Relaxed point defects in SrPd2As2 (I4/mmm)

Each is one defect in a periodic cell, named by the atoms that it adds and removes. Nearby atoms may have rearranged, and its site needn't be the most stable one. Unless it was free, the lattice is the bulk crystal's, which may come from another functional.

One interstitial H atom (As16HPd16Sr8), relaxed in r2SCAN with the lattice free:
41
Lattice="2.2197 -2.2197 -10.3375 -11.0397 2.2395 10.3459 -13.2792 13.2792 20.6917" pbc="T T T"
Pd 0.059 -0.064 -6.395
As -2.151 -0.028 -5.174
Sr -4.386 -0.022 -2.61
Sr 0.039 -0.043 -2.564
Pd -4.374 2.162 0.005
As -6.584 2.176 1.426
Sr -4.385 4.373 2.567
Pd -6.579 2.171 3.941
Pd -6.584 6.572 3.951
As -8.78 2.2 5.175
As -11.016 4.38 5.176
As -6.608 4.372 5.175
As -8.789 6.608 5.176
Pd -8.816 4.408 6.403
Pd -4.397 4.393 6.397
Sr -11.002 6.593 7.798
Sr -6.605 6.592 7.782
As -13.211 4.427 8.913
As -8.806 4.398 8.921
As -8.835 8.802 8.913
Pd -11.019 4.363 10.344
Pd -13.244 6.612 10.349
Pd -8.772 6.61 10.344
Pd -11.02 8.836 10.349
As -13.207 4.424 11.781
As -13.18 8.772 11.801
As -8.833 8.798 11.781
Sr -11.002 6.593 12.896
Sr -11.021 11.016 12.913
Pd -13.217 8.809 14.299
As -15.421 8.838 15.527
As -17.66 11.022 15.518
As -13.247 11.013 15.527
Pd -15.456 11.048 16.746
Pd -11.041 11.029 16.743
As -15.403 10.994 19.24
Pd -17.645 11.141 20.691
H -17.241 12.833 20.693
Pd -19.849 13.245 20.697
Pd -15.55 13.237 20.691
Sr -17.664 13.256 23.305
